Relaxed structures from a DFT study of 2,2,6,6-tetramethyl-3,5-heptanedione (enol) adsorbed on TiN(111), with a full layer of NH in the places of the next N

They can include metastable forms and reference structures, such as a clean host or a free molecule. Learned potentials proposed many of the starting structures, and made any amorphous part.

A slab (C11H39N76O21Ti76), relaxed in r2SCAN+rVV10 with the first 76 atoms held:
223
Lattice="13.0203 0 0 -6.5102 11.2759 0 0 0 34" pbc="T T F"
O 1.713 0.198 5
O 6.853 0.791 5
O 11.992 1.385 5
O 4.112 1.978 5
O 9.251 2.572 5
O 1.371 3.165 5
O 6.51 3.759 5
O -1.371 4.352 5
O 3.769 4.946 5
O 8.909 5.539 5
O 1.028 6.133 5
O 6.168 6.726 5
O -1.713 7.319 5
O 3.426 7.913 5
O -4.454 8.506 5
O 0.685 9.1 5
O 5.825 9.693 5
O -2.056 10.287 5
O 3.084 10.88 5
Ti 3.426 0.396 5.95
Ti 8.566 0.989 5.95
Ti 0.685 1.583 5.95
Ti 5.825 2.176 5.95
Ti 10.964 2.769 5.95
Ti 3.084 3.363 5.95
Ti 8.223 3.957 5.95
Ti 0.343 4.55 5.95
Ti 5.482 5.143 5.95
Ti -2.398 5.737 5.95
Ti 2.741 6.33 5.95
Ti 7.881 6.924 5.95
Ti 0 7.517 5.95
Ti 5.14 8.111 5.95
Ti -2.741 8.704 5.95
Ti 2.398 9.298 5.95
Ti -5.482 9.891 5.95
Ti -0.343 10.485 5.95
Ti 4.797 11.078 5.95
N 0 0 7.17
N 5.14 0.594 7.17
N 10.279 1.187 7.17
N 2.398 1.78 7.17
N 7.538 2.374 7.17
N -0.343 2.967 7.17
N 4.797 3.561 7.17
N 9.937 4.154 7.17
N 2.056 4.748 7.17
N 7.195 5.341 7.17
N -0.685 5.935 7.17
N 4.454 6.528 7.17
N -3.426 7.122 7.17
N 1.713 7.715 7.17
N 6.853 8.309 7.17
N -1.028 8.902 7.17
N 4.112 9.495 7.17
N -3.769 10.089 7.17
N 1.371 10.682 7.17
Ti 1.713 0.198 8.389
Ti 6.853 0.791 8.389
Ti 11.992 1.385 8.389
Ti 4.112 1.978 8.389
Ti 9.251 2.572 8.389
Ti 1.371 3.165 8.389
Ti 6.51 3.759 8.389
Ti -1.371 4.352 8.389
Ti 3.769 4.946 8.389
Ti 8.909 5.539 8.389
Ti 1.028 6.133 8.389
Ti 6.168 6.726 8.389
Ti -1.713 7.319 8.389
Ti 3.426 7.913 8.389
Ti -4.454 8.506 8.389
Ti 0.685 9.1 8.389
Ti 5.825 9.693 8.389
Ti -2.056 10.287 8.389
Ti 3.084 10.88 8.389
N 3.428 0.396 9.61
N 8.566 0.991 9.609
N 0.685 1.583 9.61
N 5.825 2.176 9.61
N 10.965 2.771 9.61
N 3.085 3.363 9.61
N 8.224 3.957 9.611
N 0.342 4.55 9.61
N 5.483 5.143 9.61
N -2.398 5.737 9.61
N 2.742 6.33 9.609
N 7.882 6.924 9.609
N 0 7.517 9.609
N 5.141 8.111 9.609
N -2.74 8.704 9.61
N 2.4 9.297 9.607
N -5.482 9.892 9.609
N -0.343 10.485 9.609
N 4.798 11.079 9.609
Ti 0 0 10.833
Ti 5.142 0.595 10.836
Ti 10.284 1.188 10.831
Ti 2.401 1.78 10.832
Ti 7.54 2.377 10.833
Ti -0.341 2.968 10.835
Ti 4.8 3.56 10.837
Ti 9.939 4.155 10.832
Ti 2.057 4.75 10.829
Ti 7.199 5.342 10.832
Ti -0.684 5.936 10.833
Ti 4.456 6.53 10.828
Ti -3.424 7.124 10.831
Ti 1.714 7.714 10.83
Ti 6.854 8.308 10.833
Ti -1.025 8.901 10.829
Ti 4.115 9.496 10.828
Ti -3.768 10.088 10.829
Ti 1.373 10.68 10.823
N 1.717 0.197 12.049
N 6.851 0.793 12.049
N 9.253 2.574 12.05
N 1.37 3.166 12.048
N 3.768 4.949 12.047
N 6.168 6.728 12.049
N 3.429 7.912 12.047
N 0.685 9.099 12.046
N -2.055 10.286 12.049
N 3.086 10.879 12.042
N 11.99 1.384 12.054
N 4.115 1.977 12.057
N 6.511 3.757 12.056
N -1.372 4.351 12.054
N 8.91 5.539 12.051
N 1.029 6.132 12.051
N -1.712 7.319 12.052
N -4.451 8.508 12.05
N 5.825 9.694 12.052
Ti 3.43 0.399 13.292
Ti 8.559 0.985 13.264
Ti 0.681 1.582 13.276
Ti 5.821 2.179 13.309
Ti 10.961 2.767 13.294
Ti 3.077 3.361 13.275
Ti 8.218 3.956 13.288
Ti 0.342 4.551 13.282
Ti 5.486 5.152 13.276
Ti -2.398 5.735 13.284
Ti 2.743 6.329 13.286
Ti 7.886 6.929 13.279
Ti 0.003 7.517 13.285
Ti 5.141 8.115 13.285
Ti -2.735 8.706 13.283
Ti 2.4 9.297 13.269
Ti -5.475 9.891 13.28
Ti -0.332 10.481 13.278
Ti 4.799 11.075 13.289
N 10.27 1.181 14.349
N 4.792 3.569 14.345
N 1.374 10.681 14.343
N 0.005 0 14.351
N 5.142 0.589 14.356
N 2.393 1.781 14.352
N 7.54 2.37 14.358
N -0.341 2.966 14.355
N 9.934 4.152 14.362
N 2.058 4.745 14.357
N 7.197 5.346 14.354
N -0.684 5.934 14.355
N 4.456 6.528 14.357
N -3.425 7.121 14.355
N 1.717 7.716 14.352
N 6.856 8.309 14.353
N -1.024 8.903 14.356
N 4.108 9.496 14.355
N -3.766 10.09 14.358
H 4.729 3.663 15.35
H 5.223 0.47 15.361
H 10.177 1.13 15.356
H 2.366 1.775 15.366
H 7.607 2.328 15.371
H -0.312 2.969 15.368
H 9.92 4.178 15.376
H 2.053 4.75 15.371
H 7.22 5.392 15.367
H -0.68 5.939 15.37
H 4.458 6.542 15.372
H -3.418 7.129 15.369
H 1.727 7.747 15.366
H 6.853 8.316 15.368
H -1.011 8.915 15.37
H 4.049 9.479 15.368
H -3.753 10.085 15.373
H 1.465 10.661 15.354
H -6.463 11.27 15.364
H 4.366 2.007 16.451
H 4.818 11.186 16.605
H 10.862 2.496 16.692
H 6.24 3.903 16.704
C 4.264 2.052 17.537
O 2.15 10.875 17.515
H 0.663 11.029 17.464
O 6.291 0.281 17.569
C 4.843 11.199 17.697
C 10.943 2.393 17.777
H 3.485 2.779 17.779
C 5.958 3.89 17.759
C 8.997 0.759 17.87
H 3.94 1.07 17.884
C 6.68 1.495 17.894
H 5.107 4.561 17.897
H 12.384 0.098 18.015
C 8.022 1.789 18.016
H -1.024 2.51 18.046
H 4.53 10.216 18.05
C 5.572 2.477 18.211
H 10.397 3.215 18.242
C 10.453 1.022 18.259
H 8.321 2.784 18.301
H 6.789 4.293 18.34
C 5.378 2.459 19.739
C 10.499 0.979 19.798
H 4.57 3.142 20.011
H 11.528 1.123 20.136
H 5.112 1.458 20.085
H 10.148 0.014 20.169
H 9.879 1.763 20.236
H 6.287 2.774 20.255

A slab (C11H39N76O21Ti76), relaxed in r2SCAN+rVV10 with the first 76 atoms held:
223
Lattice="13.0203 0 0 -6.5102 11.2759 0 0 0 34" pbc="T T F"
O 1.713 0.198 5
O 6.853 0.791 5
O 11.992 1.385 5
O 4.112 1.978 5
O 9.251 2.572 5
O 1.371 3.165 5
O 6.51 3.759 5
O -1.371 4.352 5
O 3.769 4.946 5
O 8.909 5.539 5
O 1.028 6.133 5
O 6.168 6.726 5
O -1.713 7.319 5
O 3.426 7.913 5
O -4.454 8.506 5
O 0.685 9.1 5
O 5.825 9.693 5
O -2.056 10.287 5
O 3.084 10.88 5
Ti 3.426 0.396 5.95
Ti 8.566 0.989 5.95
Ti 0.685 1.583 5.95
Ti 5.825 2.176 5.95
Ti 10.964 2.769 5.95
Ti 3.084 3.363 5.95
Ti 8.223 3.957 5.95
Ti 0.343 4.55 5.95
Ti 5.482 5.143 5.95
Ti -2.398 5.737 5.95
Ti 2.741 6.33 5.95
Ti 7.881 6.924 5.95
Ti 0 7.517 5.95
Ti 5.14 8.111 5.95
Ti -2.741 8.704 5.95
Ti 2.398 9.298 5.95
Ti -5.482 9.891 5.95
Ti -0.343 10.485 5.95
Ti 4.797 11.078 5.95
N 0 0 7.17
N 5.14 0.594 7.17
N 10.279 1.187 7.17
N 2.398 1.78 7.17
N 7.538 2.374 7.17
N -0.343 2.967 7.17
N 4.797 3.561 7.17
N 9.937 4.154 7.17
N 2.056 4.748 7.17
N 7.195 5.341 7.17
N -0.685 5.935 7.17
N 4.454 6.528 7.17
N -3.426 7.122 7.17
N 1.713 7.715 7.17
N 6.853 8.309 7.17
N -1.028 8.902 7.17
N 4.112 9.495 7.17
N -3.769 10.089 7.17
N 1.371 10.682 7.17
Ti 1.713 0.198 8.389
Ti 6.853 0.791 8.389
Ti 11.992 1.385 8.389
Ti 4.112 1.978 8.389
Ti 9.251 2.572 8.389
Ti 1.371 3.165 8.389
Ti 6.51 3.759 8.389
Ti -1.371 4.352 8.389
Ti 3.769 4.946 8.389
Ti 8.909 5.539 8.389
Ti 1.028 6.133 8.389
Ti 6.168 6.726 8.389
Ti -1.713 7.319 8.389
Ti 3.426 7.913 8.389
Ti -4.454 8.506 8.389
Ti 0.685 9.1 8.389
Ti 5.825 9.693 8.389
Ti -2.056 10.287 8.389
Ti 3.084 10.88 8.389
N 3.428 0.397 9.607
N 8.567 0.988 9.61
N 0.686 1.583 9.61
N 5.826 2.176 9.609
N 10.966 2.769 9.61
N 3.084 3.363 9.609
N 8.224 3.958 9.61
N 0.343 4.55 9.61
N 5.484 5.145 9.61
N -2.398 5.737 9.61
N 2.742 6.331 9.609
N 7.881 6.923 9.61
N 0.001 7.517 9.609
N 5.14 8.111 9.611
N -2.74 8.703 9.608
N 2.399 9.298 9.61
N -5.483 9.891 9.609
N -0.341 10.485 9.608
N 4.797 11.078 9.61
Ti 0 0.002 10.832
Ti 5.144 0.593 10.83
Ti 10.281 1.187 10.835
Ti 2.4 1.78 10.831
Ti 7.541 2.373 10.828
Ti -0.339 2.966 10.834
Ti 4.799 3.56 10.826
Ti 9.94 4.155 10.832
Ti 2.059 4.748 10.832
Ti 7.198 5.344 10.838
Ti -0.682 5.935 10.83
Ti 4.456 6.53 10.833
Ti -3.426 7.122 10.833
Ti 1.714 7.715 10.832
Ti 6.854 8.307 10.832
Ti -1.024 8.904 10.827
Ti 4.113 9.495 10.832
Ti -3.766 10.091 10.823
Ti 1.373 10.682 10.833
N 1.715 0.2 12.046
N 4.114 1.98 12.047
N 9.252 2.57 12.048
N 6.509 3.755 12.047
N -1.37 4.355 12.05
N 3.769 4.944 12.049
N -1.711 7.318 12.047
N -4.454 8.503 12.046
N 5.823 9.692 12.048
N -2.053 10.287 12.045
N 6.854 0.791 12.051
N 11.996 1.383 12.055
N 1.371 3.164 12.053
N 8.91 5.542 12.057
N 1.027 6.134 12.05
N 6.171 6.728 12.058
N 3.428 7.914 12.052
N 0.686 9.101 12.052
N 3.086 10.878 12.053
Ti 3.428 0.395 13.274
Ti 8.566 0.988 13.282
Ti 0.688 1.584 13.295
Ti 5.826 2.177 13.285
Ti 10.968 2.765 13.276
Ti 3.082 3.364 13.282
Ti 8.23 3.95 13.274
Ti 0.341 4.555 13.281
Ti 5.477 5.143 13.278
Ti -2.402 5.739 13.294
Ti 2.737 6.333 13.278
Ti 7.884 6.922 13.311
Ti -0.002 7.521 13.284
Ti 5.147 8.108 13.291
Ti -2.739 8.71 13.266
Ti 2.403 9.298 13.284
Ti -5.472 9.891 13.261
Ti -0.341 10.485 13.287
Ti 4.801 11.077 13.291
N 7.193 5.33 14.343
N -3.768 10.089 14.341
N 5.138 0.593 14.353
N 10.28 1.187 14.355
N 2.404 1.779 14.353
N 7.54 2.375 14.356
N -0.344 2.971 14.352
N 4.798 3.561 14.357
N 9.939 4.149 14.353
N 2.056 4.75 14.353
N -0.686 5.936 14.358
N 4.451 6.525 14.353
N -3.421 7.128 14.357
N 1.715 7.715 14.355
N 6.859 8.314 14.359
N -1.031 8.902 14.354
N 4.118 9.495 14.363
N 1.372 10.682 14.356
N -6.503 11.27 14.352
H 7.165 5.225 15.349
H 5.121 0.582 15.368
H 10.271 1.2 15.369
H 2.471 1.745 15.364
H 7.543 2.366 15.37
H -0.368 3.014 15.365
H 4.791 3.554 15.372
H 9.955 4.129 15.367
H 2.055 4.742 15.367
H -0.691 5.95 15.373
H 4.401 6.511 15.365
H -3.347 7.265 15.361
H 1.705 7.713 15.369
H 6.88 8.426 15.369
H -1.063 8.894 15.368
H 4.108 9.475 15.378
H -3.759 10.096 15.355
H 1.368 10.677 15.37
H 6.565 11.172 15.36
H 0.667 1.557 16.509
H 8.791 5.779 16.478
H 6.258 6.641 16.53
H 5.158 11.217 16.952
C 0.758 1.673 17.591
C 8.743 5.709 17.567
C 6.328 6.398 17.593
O -3.658 8.366 17.573
H -3.662 9.849 17.611
H 6.108 5.334 17.714
O -4.103 10.779 17.735
H 1.798 1.896 17.826
H 8.452 4.69 17.833
C 8.156 8.13 17.843
H 0.144 2.524 17.896
C 11.821 0.171 18.01
H -3.278 5.901 17.958
C 7.215 9.196 17.976
C -5.37 10.504 17.964
C 7.728 6.695 18.145
H 5.551 6.951 18.124
H 11.25 1.073 18.244
H 6.18 8.982 18.181
C 0.278 0.418 18.327
H 4.893 10.633 18.605
C 7.713 6.565 19.679
C 0.45 0.629 19.844
H 7.425 5.548 19.955
H 1.498 0.801 20.093
H 8.702 6.768 20.095
H 6.999 7.258 20.13
H -0.127 1.501 20.157
H 6.607 11.036 20.403

A slab (C11H39N76O21Ti76), relaxed in r2SCAN+rVV10 with the first 76 atoms held:
223
Lattice="13.0203 0 0 -6.5102 11.2759 0 0 0 34" pbc="T T F"
O 1.713 0.198 5
O 6.853 0.791 5
O 11.992 1.385 5
O 4.112 1.978 5
O 9.251 2.572 5
O 1.371 3.165 5
O 6.51 3.759 5
O -1.371 4.352 5
O 3.769 4.946 5
O 8.909 5.539 5
O 1.028 6.133 5
O 6.168 6.726 5
O -1.713 7.319 5
O 3.426 7.913 5
O -4.454 8.506 5
O 0.685 9.1 5
O 5.825 9.693 5
O -2.056 10.287 5
O 3.084 10.88 5
Ti 3.426 0.396 5.95
Ti 8.566 0.989 5.95
Ti 0.685 1.583 5.95
Ti 5.825 2.176 5.95
Ti 10.964 2.769 5.95
Ti 3.084 3.363 5.95
Ti 8.223 3.957 5.95
Ti 0.343 4.55 5.95
Ti 5.482 5.143 5.95
Ti -2.398 5.737 5.95
Ti 2.741 6.33 5.95
Ti 7.881 6.924 5.95
Ti 0 7.517 5.95
Ti 5.14 8.111 5.95
Ti -2.741 8.704 5.95
Ti 2.398 9.298 5.95
Ti -5.482 9.891 5.95
Ti -0.343 10.485 5.95
Ti 4.797 11.078 5.95
N 0 0 7.17
N 5.14 0.594 7.17
N 10.279 1.187 7.17
N 2.398 1.78 7.17
N 7.538 2.374 7.17
N -0.343 2.967 7.17
N 4.797 3.561 7.17
N 9.937 4.154 7.17
N 2.056 4.748 7.17
N 7.195 5.341 7.17
N -0.685 5.935 7.17
N 4.454 6.528 7.17
N -3.426 7.122 7.17
N 1.713 7.715 7.17
N 6.853 8.309 7.17
N -1.028 8.902 7.17
N 4.112 9.495 7.17
N -3.769 10.089 7.17
N 1.371 10.682 7.17
Ti 1.713 0.198 8.389
Ti 6.853 0.791 8.389
Ti 11.992 1.385 8.389
Ti 4.112 1.978 8.389
Ti 9.251 2.572 8.389
Ti 1.371 3.165 8.389
Ti 6.51 3.759 8.389
Ti -1.371 4.352 8.389
Ti 3.769 4.946 8.389
Ti 8.909 5.539 8.389
Ti 1.028 6.133 8.389
Ti 6.168 6.726 8.389
Ti -1.713 7.319 8.389
Ti 3.426 7.913 8.389
Ti -4.454 8.506 8.389
Ti 0.685 9.1 8.389
Ti 5.825 9.693 8.389
Ti -2.056 10.287 8.389
Ti 3.084 10.88 8.389
N 3.428 0.396 9.609
N 8.567 0.989 9.611
N 0.686 1.583 9.61
N 5.826 2.176 9.61
N 10.966 2.77 9.61
N 3.084 3.363 9.61
N 8.225 3.957 9.609
N 0.343 4.55 9.611
N 5.483 5.144 9.609
N -2.397 5.736 9.61
N 2.742 6.331 9.61
N 7.881 6.924 9.608
N 0.001 7.518 9.61
N 5.139 8.111 9.609
N -2.74 8.705 9.608
N 2.399 9.298 9.61
N -5.482 9.891 9.608
N -0.341 10.485 9.61
N 4.797 11.078 9.61
Ti 5.142 0.593 10.834
Ti 10.282 1.188 10.832
Ti 2.403 1.78 10.831
Ti 7.541 2.376 10.829
Ti -0.339 2.967 10.835
Ti 4.8 3.564 10.829
Ti 9.94 4.154 10.836
Ti 2.058 4.748 10.833
Ti 7.196 5.342 10.831
Ti -0.682 5.933 10.832
Ti 4.456 6.529 10.83
Ti -3.426 7.12 10.823
Ti 1.715 7.716 10.834
Ti 6.854 8.309 10.829
Ti -1.025 8.904 10.832
Ti 4.114 9.495 10.833
Ti -3.768 10.093 10.829
Ti 1.372 10.681 10.835
Ti -6.509 11.274 10.829
N 1.716 0.197 12.049
N 4.112 1.977 12.05
N 6.511 3.76 12.049
N 3.771 4.945 12.05
N 8.91 5.543 12.048
N -1.713 7.316 12.042
N -4.456 8.505 12.042
N 6.853 0.79 12.051
N 11.991 1.386 12.05
N 9.254 2.572 12.052
N 1.373 3.167 12.052
N -1.368 4.353 12.058
N 1.029 6.13 12.052
N 6.168 6.727 12.05
N 3.429 7.914 12.052
N 0.687 9.102 12.056
N 5.825 9.693 12.05
N -2.054 10.29 12.051
N 3.085 10.88 12.051
Ti 3.428 0.387 13.293
Ti 8.566 0.994 13.277
Ti 0.69 1.578 13.271
Ti 5.826 2.177 13.275
Ti 10.961 2.776 13.297
Ti 3.085 3.359 13.283
Ti 8.222 3.957 13.277
Ti 0.342 4.555 13.298
Ti 5.484 5.143 13.284
Ti -2.398 5.744 13.288
Ti 2.746 6.331 13.277
Ti 7.886 6.923 13.285
Ti 0.008 7.519 13.276
Ti 5.143 8.111 13.285
Ti -2.744 8.705 13.258
Ti 2.4 9.299 13.291
Ti -5.484 9.891 13.277
Ti -0.342 10.48 13.299
Ti 4.798 11.081 13.284
N -0.339 2.962 14.348
N -3.424 7.124 14.349
N -1.033 8.894 14.345
N 0.002 0.001 14.352
N 5.142 0.596 14.355
N 10.28 1.187 14.358
N 2.398 1.779 14.355
N 7.536 2.373 14.351
N 4.798 3.559 14.354
N 9.932 4.156 14.352
N 2.06 4.748 14.356
N 7.197 5.34 14.354
N -0.685 5.941 14.362
N 4.455 6.527 14.356
N 1.716 7.713 14.354
N 6.857 8.309 14.355
N 4.114 9.497 14.358
N -3.77 10.082 14.351
N 1.374 10.686 14.358
H -1.126 8.798 15.349
H 5.165 0.653 15.367
H 10.269 1.171 15.372
H 2.405 1.765 15.37
H 7.55 2.389 15.366
H -0.288 2.87 15.354
H 4.811 3.559 15.368
H 9.878 4.255 15.361
H 2.127 4.764 15.368
H 7.216 5.345 15.368
H -0.694 5.998 15.376
H 4.467 6.529 15.37
H -3.408 7.225 15.359
H 1.723 7.679 15.368
H 6.882 8.307 15.369
H 4.123 9.492 15.372
H -3.795 10.01 15.363
H 1.399 10.726 15.37
H -6.493 11.262 15.366
H 11.118 3.066 16.592
H 0.447 4.296 16.631
H 0.415 9.193 16.632
H -1.949 10.334 16.569
H -3.169 6.415 17.436
O -2.9 5.422 17.548
O -2.922 7.885 17.484
C 11.209 2.986 17.677
C 0.436 4.1 17.706
C 0.366 9.323 17.716
C -1.901 10.388 17.659
H 5.067 0.064 17.937
H 11.707 2.042 17.912
H 0.865 3.11 17.881
C -1.643 5.472 17.929
C -1.725 7.901 17.879
H 0.774 10.31 17.954
H -2.923 10.367 18.038
H 10.203 2.959 18.097
C -1.007 6.686 18.076
H 1.083 4.831 18.194
H 1.017 8.581 18.181
C -1.076 9.239 18.234
C -0.995 4.142 18.259
H 0.02 6.709 18.406
C -0.957 4.016 19.793
C -1.072 9.329 19.771
H -0.511 3.057 20.067
H -0.642 10.286 20.079
H -1.963 4.059 20.213
H -0.362 4.814 20.24
H -0.48 8.528 20.216
H -2.088 9.268 20.165

A slab (C11H39N76O21Ti76), relaxed in r2SCAN+rVV10 with the first 76 atoms held:
223
Lattice="13.0203 0 0 -6.5102 11.2759 0 0 0 34" pbc="T T F"
O 1.713 0.198 5
O 6.853 0.791 5
O 11.992 1.385 5
O 4.112 1.978 5
O 9.251 2.572 5
O 1.371 3.165 5
O 6.51 3.759 5
O -1.371 4.352 5
O 3.769 4.946 5
O 8.909 5.539 5
O 1.028 6.133 5
O 6.168 6.726 5
O -1.713 7.319 5
O 3.426 7.913 5
O -4.454 8.506 5
O 0.685 9.1 5
O 5.825 9.693 5
O -2.056 10.287 5
O 3.084 10.88 5
Ti 3.426 0.396 5.95
Ti 8.566 0.989 5.95
Ti 0.685 1.583 5.95
Ti 5.825 2.176 5.95
Ti 10.964 2.769 5.95
Ti 3.084 3.363 5.95
Ti 8.223 3.957 5.95
Ti 0.343 4.55 5.95
Ti 5.482 5.143 5.95
Ti -2.398 5.737 5.95
Ti 2.741 6.33 5.95
Ti 7.881 6.924 5.95
Ti 0 7.517 5.95
Ti 5.14 8.111 5.95
Ti -2.741 8.704 5.95
Ti 2.398 9.298 5.95
Ti -5.482 9.891 5.95
Ti -0.343 10.485 5.95
Ti 4.797 11.078 5.95
N 0 0 7.17
N 5.14 0.594 7.17
N 10.279 1.187 7.17
N 2.398 1.78 7.17
N 7.538 2.374 7.17
N -0.343 2.967 7.17
N 4.797 3.561 7.17
N 9.937 4.154 7.17
N 2.056 4.748 7.17
N 7.195 5.341 7.17
N -0.685 5.935 7.17
N 4.454 6.528 7.17
N -3.426 7.122 7.17
N 1.713 7.715 7.17
N 6.853 8.309 7.17
N -1.028 8.902 7.17
N 4.112 9.495 7.17
N -3.769 10.089 7.17
N 1.371 10.682 7.17
Ti 1.713 0.198 8.389
Ti 6.853 0.791 8.389
Ti 11.992 1.385 8.389
Ti 4.112 1.978 8.389
Ti 9.251 2.572 8.389
Ti 1.371 3.165 8.389
Ti 6.51 3.759 8.389
Ti -1.371 4.352 8.389
Ti 3.769 4.946 8.389
Ti 8.909 5.539 8.389
Ti 1.028 6.133 8.389
Ti 6.168 6.726 8.389
Ti -1.713 7.319 8.389
Ti 3.426 7.913 8.389
Ti -4.454 8.506 8.389
Ti 0.685 9.1 8.389
Ti 5.825 9.693 8.389
Ti -2.056 10.287 8.389
Ti 3.084 10.88 8.389
N 3.428 0.395 9.609
N 8.566 0.989 9.61
N 0.685 1.583 9.608
N 5.826 2.177 9.61
N 10.964 2.77 9.609
N 3.085 3.364 9.609
N 8.224 3.957 9.61
N 0.343 4.55 9.608
N 5.483 5.144 9.61
N -2.399 5.737 9.61
N 2.743 6.331 9.61
N 7.882 6.924 9.611
N 0 7.518 9.611
N 5.14 8.11 9.61
N -2.74 8.704 9.61
N 2.399 9.298 9.61
N -5.481 9.892 9.608
N -0.342 10.484 9.61
N 4.797 11.079 9.609
Ti 0 0.001 10.828
Ti 5.142 0.592 10.831
Ti 10.28 1.188 10.831
Ti 2.399 1.781 10.822
Ti 7.541 2.375 10.832
Ti -0.342 2.966 10.829
Ti 4.798 3.563 10.833
Ti 9.939 4.155 10.833
Ti 2.058 4.75 10.833
Ti 7.197 5.34 10.834
Ti -0.683 5.933 10.828
Ti 4.457 6.528 10.835
Ti -3.424 7.123 10.833
Ti 1.717 7.715 10.83
Ti 6.856 8.311 10.829
Ti -1.026 8.903 10.836
Ti 4.114 9.498 10.829
Ti -3.766 10.088 10.833
Ti 1.371 10.684 10.834
N 1.713 0.201 12.044
N 4.109 1.978 12.042
N 1.371 3.163 12.045
N -1.371 4.353 12.049
N 1.03 6.133 12.048
N 3.425 7.912 12.05
N 5.825 9.695 12.048
N 3.086 10.88 12.05
N 6.854 0.788 12.051
N 11.993 1.385 12.05
N 9.253 2.573 12.052
N 6.512 3.761 12.053
N 3.771 4.946 12.056
N 8.909 5.539 12.052
N 6.168 6.724 12.051
N -1.716 7.321 12.051
N -4.452 8.507 12.052
N 0.687 9.101 12.052
N -2.054 10.286 12.057
Ti 3.429 0.399 13.276
Ti 8.57 0.99 13.28
Ti 0.689 1.583 13.282
Ti 5.834 2.175 13.267
Ti 10.966 2.771 13.284
Ti 3.083 3.361 13.278
Ti 8.224 3.958 13.289
Ti 0.337 4.55 13.273
Ti 5.481 5.139 13.299
Ti -2.399 5.741 13.285
Ti 2.742 6.324 13.293
Ti 7.879 6.928 13.28
Ti 0.004 7.513 13.272
Ti 5.142 8.114 13.273
Ti -2.746 8.713 13.3
Ti 2.4 9.294 13.283
Ti -5.484 9.892 13.275
Ti -0.343 10.489 13.299
Ti 4.8 11.079 13.285
N 2.049 4.743 14.348
N -1.024 8.897 14.35
N 0.004 0 14.354
N 5.139 0.6 14.354
N 10.28 1.186 14.356
N 2.402 1.779 14.351
N 7.538 2.373 14.354
N -0.34 2.969 14.353
N 4.795 3.551 14.352
N 9.938 4.156 14.357
N 7.196 5.343 14.361
N -0.684 5.936 14.352
N 4.457 6.533 14.352
N -3.427 7.123 14.359
N 1.713 7.713 14.356
N 6.85 8.309 14.351
N 4.113 9.494 14.354
N -3.775 10.095 14.352
N 1.375 10.682 14.357
H 0.036 -0.001 15.368
H 5.099 0.688 15.366
H 10.293 1.187 15.37
H 2.4 1.778 15.365
H 7.539 2.351 15.369
H -0.319 2.962 15.367
H 4.785 3.438 15.359
H 9.948 4.152 15.371
H 1.991 4.684 15.358
H 7.218 5.368 15.375
H -0.674 5.923 15.366
H 4.49 6.605 15.362
H -3.436 7.112 15.374
H 1.717 7.705 15.371
H 6.869 8.333 15.365
H -0.981 8.815 15.358
H 4.127 9.497 15.368
H -3.849 10.204 15.359
H 1.434 10.688 15.369
H 3.779 4.994 16.441
H -0.384 10.438 16.541
H -2.64 9.052 16.59
H 6.129 3.949 16.953
C 3.652 5.123 17.517
O 2.744 0.177 17.576
H 2.383 1.617 17.594
C -0.367 10.26 17.618
O 2.581 2.627 17.708
H 2.586 5.097 17.742
C -2.549 9.024 17.678
H 4.039 6.107 17.794
H 0.113 9.293 17.795
C 3.965 0.246 17.872
C 4.614 1.512 18.003
C 3.873 2.673 17.958
C 5.909 4.161 18.003
H -2.015 8.111 17.955
H -3.554 8.983 18.096
H 0.26 11.024 18.082
H 5.666 1.562 18.228
H 6.238 5.181 18.215
C -1.784 10.239 18.202
C 4.411 4.047 18.298
H 6.504 3.49 18.625
C -1.705 10.165 19.738
C 4.166 4.249 19.806
H 3.104 4.163 20.039
H -1.186 9.25 20.032
H 4.504 5.246 20.099
H -2.704 10.15 20.178
H -1.159 11.016 20.15
H 4.712 3.511 20.396
